Relaxed surfaces of Hf3AlN (Cmcm)

Miller indices refer to the conventional cell with roughly a = 3.3 Å, b = 11.3 Å, c = 8.8 Å. A slab's termination, or an adsorbate's site, needn't be the most stable one. Unless it was free, the lattice is the bulk crystal's, which may come from another functional.

A (130) slab with H added as an adsorbate (Al6HHf18N6), relaxed in RPBE with the first 16 atoms held:
31
Lattice="7.6201 0 0 0 8.959 0 0 0 21.244" pbc="T T F"
Al 2.146 6.719 6.232
Hf 7.506 4.816 6.6
Hf 7.506 8.622 6.6
Hf 5.028 6.719 6.751
N 5.419 0.033 6.884
N 5.419 4.446 6.884
Al 1.066 2.24 6.968
Hf 3.314 0.405 7.23
Hf 3.314 4.075 7.23
Hf 5.837 2.24 7.436
Al 0.035 6.719 8.599
Hf 2.848 6.719 9.014
Hf 5.488 4.945 9.285
Hf 5.488 8.494 9.285
N 3.221 0 9.372
N 3.221 4.479 9.372
Hf 0.954 0.467 9.464
Hf 0.955 4.013 9.464
Hf 3.596 2.24 9.705
Al 6.402 2.24 10.12
Hf 0.59 6.72 11.326
Hf 3.135 4.885 11.518
Hf 3.135 8.554 11.517
Al 5.393 6.72 11.804
N 1.034 4.513 11.854
N 1.033 8.927 11.854
Hf 1.434 2.24 11.996
Hf 6.558 0.387 12.164
Hf 6.559 4.094 12.164
Al 4.272 2.241 12.484
H 7.34 2.241 13.1

A (130) slab with H added as an adsorbate (Al6HHf18N6), relaxed in RPBE with the first 16 atoms held:
31
Lattice="7.6201 0 0 0 8.959 0 0 0 21.244" pbc="T T F"
Al 2.146 6.719 6.232
Hf 7.506 4.816 6.6
Hf 7.506 8.622 6.6
Hf 5.028 6.719 6.751
N 5.419 0.033 6.884
N 5.419 4.446 6.884
Al 1.066 2.24 6.968
Hf 3.314 0.405 7.23
Hf 3.314 4.075 7.23
Hf 5.837 2.24 7.436
Al 0.035 6.719 8.599
Hf 2.848 6.719 9.014
Hf 5.488 4.945 9.285
Hf 5.488 8.494 9.285
N 3.221 0 9.372
N 3.221 4.479 9.372
Hf 0.957 0.468 9.462
Hf 0.957 4.012 9.462
Hf 3.596 2.24 9.727
Al 6.405 2.24 10.132
Hf 0.63 6.719 11.356
Hf 3.12 4.926 11.531
Hf 3.12 8.513 11.531
Al 5.429 6.719 11.743
N 1.008 0.012 11.849
N 1.008 4.467 11.849
Hf 1.432 2.24 11.984
Hf 6.549 0.348 12.133
Hf 6.549 4.131 12.132
H 2.438 6.719 12.403
Al 4.303 2.24 12.485

A (130) slab with H added as an adsorbate (Al6HHf18N6), relaxed in RPBE with the first 16 atoms held:
31
Lattice="7.6201 0 0 0 8.959 0 0 0 21.244" pbc="T T F"
Al 2.146 6.719 6.232
Hf 7.506 4.816 6.6
Hf 7.506 8.622 6.6
Hf 5.028 6.719 6.751
N 5.419 0.033 6.884
N 5.419 4.446 6.884
Al 1.066 2.24 6.968
Hf 3.314 0.405 7.23
Hf 3.314 4.075 7.23
Hf 5.837 2.24 7.436
Al 0.035 6.719 8.599
Hf 2.848 6.719 9.014
Hf 5.488 4.945 9.285
Hf 5.488 8.494 9.285
N 3.221 0 9.372
N 3.221 4.479 9.372
Hf 0.953 0.472 9.453
Hf 0.953 4.008 9.453
Hf 3.592 2.24 9.725
Al 6.406 2.24 10.153
Hf 0.595 6.719 11.31
Hf 3.114 4.874 11.52
Hf 3.114 8.565 11.52
Al 5.266 6.719 11.636
N 1.015 4.5 11.859
N 1.015 8.938 11.859
Hf 1.403 2.24 11.992
Hf 6.548 0.334 12.157
Hf 6.548 4.146 12.157
Al 4.293 2.24 12.51
H 6.761 6.719 12.731
